Relaxed surfaces of Zn3Li4S5 (I-4m2)

Miller indices refer to the conventional cell with roughly a = 3.9 Å, c = 27.2 Å. A slab's termination, or an adsorbate's site, needn't be the most stable one. Unless it was free, the lattice is the bulk crystal's, which may come from another functional.

A (101) slab (24 Li, 30 S and 18 Zn atoms), relaxed in r2SCAN with the first 28 atoms held:
72
Lattice="7.7956 0 0 -1.9489 13.8469 0 0 0 25.637" pbc="T T F"
S 0 3.119 10.676
S 3.898 3.119 10.676
Li 1.949 4.617 10.889
Li 5.847 4.617 10.889
Li 1.949 7.48 11.296
Li 5.847 7.48 11.296
S 0 8.807 11.485
S 3.898 8.807 11.485
Zn 1.949 12.75 12.045
Zn 5.847 12.75 12.045
S 1.949 0.198 12.229
S 5.847 0.198 12.229
Li 0 4.173 12.794
Li 3.898 4.173 12.794
S 1.949 5.689 13.01
S 5.847 5.689 13.01
Li 0 7.036 13.201
Li 3.898 7.036 13.201
Zn 0 9.894 13.608
Zn 3.898 9.894 13.608
S 1.949 11.18 13.791
S 5.847 11.18 13.791
Zn 1.949 1.21 14.342
Zn 5.847 1.21 14.342
S 0 2.571 14.535
S 3.898 2.571 14.535
Li 1.949 4.068 14.748
Li 5.847 4.068 14.748
Li 1.949 7.906 7.501
Li 5.847 8.168 7.501
Li 1.949 10.599 7.586
S 0.055 9.305 7.686
S 3.843 9.304 7.686
S 1.939 0.858 8.332
S 5.857 0.859 8.331
Zn 5.846 13.604 8.743
Li -0.015 4.766 8.847
Li 3.913 4.767 8.849
Zn 1.949 13.687 8.792
S 1.949 6.135 9.087
S 5.847 6.195 9.073
Li 0.014 7.523 9.309
Li 3.885 7.523 9.307
Zn -0.049 10.35 9.721
Zn 3.948 10.35 9.72
S 1.949 11.696 9.919
S 5.847 11.699 9.972
Zn 1.943 1.776 10.484
Zn 5.852 1.774 10.486
Li 1.95 6.834 15.2
Li 5.846 6.84 15.225
S -0.003 8.197 15.321
S 3.901 8.201 15.322
Zn 1.913 12.219 15.929
Zn 5.881 12.212 15.926
S 3.898 13.45 16.01
S -0.002 13.555 16.117
Li 0.082 3.567 16.842
Li 3.816 3.567 16.842
S 1.95 5.113 16.868
Zn -0.002 9.805 16.921
Zn 3.898 9.821 16.913
S 5.847 5.08 16.99
Li 0.026 6.338 17.142
Li 3.872 6.34 17.144
S 1.945 10.686 17.672
S 5.849 10.686 17.678
Zn 5.847 0.955 17.817
Zn 1.949 1.197 17.92
S -0.077 1.92 18.636
S 3.975 1.919 18.635
Li 5.846 3.533 18.857

A (1 1 10) slab (24 Li, 30 S and 18 Zn atoms), relaxed in r2SCAN:
72
Lattice="5.5123 0 0 0 19.4383 0 0 0 24.0072" pbc="T T F"
S 4.441 1.863 7.039
Li 0.104 3.916 7.019
S 4.219 5.883 7.05
Li 2.736 7.718 6.957
Li 3.08 3.84 7.143
S 3.861 9.817 7.111
S 4.095 17.324 7.069
S 4.03 13.568 7.164
Li 5.245 8.01 7.444
Zn 5.187 19.22 7.542
Zn 5.044 11.639 7.715
Zn 5.16 15.441 7.703
Li 2.921 1.785 8.865
S 1.53 3.897 8.97
Li 0.05 5.788 8.995
Zn 2.797 17.334 8.994
S 1.49 19.312 9.007
Li 0.16 2 9.066
Li 2.842 5.952 9.08
S 1.358 7.819 9.091
Zn 2.71 9.742 9.118
Zn 2.72 13.519 9.075
S 1.306 11.635 9.175
S 1.398 15.448 9.157
Li 0.103 19.277 10.945
S 4.239 1.904 11
Li 2.836 3.828 10.951
S 4.164 5.882 11.044
S 4.101 9.717 11.028
S 4.097 13.511 11.038
S 4.197 17.361 10.987
Li 0.072 3.981 11.1
Zn 5.498 7.835 11.068
Zn 5.478 11.622 11.104
Zn 0.007 15.383 11.06
Li 2.845 19.408 11.061
Li 0.089 1.882 12.947
Zn 2.763 5.908 12.947
Zn 2.722 9.669 12.903
Zn 2.742 13.456 12.939
Li 2.828 17.31 12.907
S 1.441 3.93 13.02
S 1.341 7.78 12.969
S 1.345 11.573 12.979
S 1.407 15.409 12.963
S 1.483 19.387 13.007
Li 2.859 2.014 13.063
Li 0.079 17.463 13.056
S 4.154 5.843 14.85
S 4.062 9.656 14.832
Zn 5.477 7.771 14.932
Zn 5.466 11.549 14.889
S 4.114 13.472 14.916
Li 0.086 15.339 14.927
Li 2.917 19.291 14.942
S 4.246 1.979 15
Zn 0.041 3.957 15.013
Li 2.806 15.503 15.012
S 4.286 17.394 15.037
Li 0.165 0.067 15.142
Zn 2.404 5.85 16.304
Zn 2.288 9.651 16.292
Zn 2.431 2.071 16.465
Li 2.489 13.281 16.563
S 1.274 7.723 16.843
S 1.339 3.967 16.938
S 1.105 11.473 16.896
Li 0.324 17.451 16.864
S 1.463 15.408 16.958
Li 2.86 17.374 16.989
S 1.685 19.428 16.968
Li 5.493 13.573 17.05

A (101) slab (12 Li, 15 S and 9 Zn atoms), relaxed in r2SCAN with the first 12 atoms held:
36
Lattice="3.8978 0 0 -1.9489 13.8469 0 0 0 25.2307" pbc="T T F"
Zn 0 10.442 10.889
S 1.949 11.729 11.072
Zn 1.949 1.759 11.623
S 0 3.119 11.816
Li 1.949 4.617 12.029
Li 1.949 7.48 12.436
S 0 8.807 12.625
Zn 1.949 12.75 13.185
S 1.949 0.198 13.37
Li 0 4.173 13.935
S 1.949 5.689 14.15
Li 0 7.036 14.342
S 1.949 12.345 7.149
Zn 0 11.267 7.613
S 0 3.619 7.663
Li 1.949 5.141 7.9
Zn 1.949 2.459 8.2
Li 1.949 8.215 8.716
S 0 9.334 8.775
Zn 1.949 13.214 9.302
S 1.949 0.69 9.529
Li 0 4.663 9.967
S 1.949 6.177 10.019
Li 0 7.555 10.545
S 1.949 11.153 14.843
Zn 0 9.838 14.914
Zn 1.949 1.289 15.579
S 0 2.626 15.785
Li 1.949 4.188 16.046
Li 1.949 6.976 16.372
S 0 8.207 16.416
Zn 1.949 12.631 16.582
S 0 13.542 17.27
Li 0 3.867 18.056
S 1.949 5.236 18.12
Li 0 6.606 18.266

A (103) slab (12 Li, 15 S and 9 Zn atoms), relaxed in r2SCAN with the first 15 atoms held:
36
Lattice="3.8978 0 0 -1.9489 14.9038 0 0 0 24.5594" pbc="T T F"
Li 1.949 2.76 10.208
S 0 13.049 10.359
Zn 0 8.682 10.615
S 1.949 9.878 11.125
Li 1.949 5.42 11.343
Li 0 1.838 11.934
S 0 6.654 11.869
S 1.949 3.247 12.535
Zn 0 13.48 12.661
Li 0 4.498 13.068
S 1.949 14.744 13.2
Zn 1.949 10.317 13.431
Li 1.949 1.231 13.794
S 0 11.52 13.944
Zn 0 7.153 14.201
S 1.949 11.45 7.519
Zn 0 10.278 7.691
Li 1.949 6.972 7.822
Li 0 3.6 8.206
S 0 8.107 8.295
S 1.949 4.762 8.826
S 0 1.398 9.311
Zn 1.949 0.164 9.505
Li 0 6.013 9.555
Zn 1.949 11.795 9.813
S 1.949 8.36 14.621
Li 1.949 3.989 14.965
S 0 5.146 15.32
Li 0 0.351 15.611
S 1.949 1.734 16.157
Zn 0 12.018 16.357
Li 0 3.081 16.582
Zn 1.949 9.345 16.686
S 1.949 13.267 16.899
Li 0 14.611 17.475
S 0 10.038 17.576

A (100) slab (24 Li, 30 S and 18 Zn atoms), relaxed in r2SCAN:
72
Lattice="3.8978 0 0 0 27.4181 0 0 0 23.8045" pbc="T T F"
Li 0 19.138 6.715
Li 0 5.435 6.841
S 1.949 17.541 6.754
S 1.949 1.296 6.937
Li 0 22.524 6.913
S 1.949 6.868 6.969
Li 0 8.137 6.959
S 1.949 23.526 7.023
S 1.949 12.396 7.053
Zn 0 0.287 7.517
Zn 0 16.515 7.505
Zn 0 11.418 7.719
S 0 20.445 8.682
Li 1.949 21.912 8.722
Zn 1.949 2.612 8.838
S 0 3.994 8.837
Li 1.949 18.997 8.784
Li 1.949 5.513 8.896
Zn 1.949 24.758 8.893
Li 1.949 8.264 8.972
Zn 1.949 13.619 9.015
S 0 9.619 9.083
S 0 14.952 9.096
S 0 26.071 9.094
S 1.949 17.689 10.805
Li 0 19.222 10.793
Li 0 22.028 10.814
S 1.949 1.352 10.88
Li 0 5.21 10.919
S 1.949 23.324 10.873
Zn 0 0.022 10.953
S 1.949 6.751 10.996
Li 0 8.104 11.031
S 1.949 12.343 10.967
Zn 0 16.342 11.026
Zn 0 11 11.074
Zn 1.949 24.709 12.731
Zn 1.949 2.633 12.778
S 0 20.46 12.809
Li 1.949 21.813 12.773
S 0 26.052 12.838
S 0 9.615 12.931
Zn 1.949 13.731 12.852
S 0 15.061 12.925
Li 1.949 18.919 12.885
S 0 3.98 12.999
Li 1.949 5.513 13.012
Li 1.949 8.319 12.99
S 1.949 1.243 14.708
S 1.949 12.362 14.711
S 1.949 23.328 14.722
Li 0 21.973 14.832
Zn 0 27.328 14.789
Zn 0 11.049 14.912
Li 0 19.222 14.908
Li 0 5.288 15.021
Zn 0 16.321 14.966
S 1.949 17.703 14.967
S 1.949 6.735 15.123
Li 0 8.203 15.082
Zn 1.949 25.128 16.085
Zn 1.949 2.806 16.299
Zn 1.949 13.996 16.287
S 0 9.817 16.781
S 0 20.577 16.835
Li 1.949 21.846 16.846
S 0 26.105 16.752
Li 1.949 8.815 16.891
S 0 15.005 16.868
Li 1.949 19.144 16.964
S 0 3.832 17.051
Li 1.949 5.429 17.089
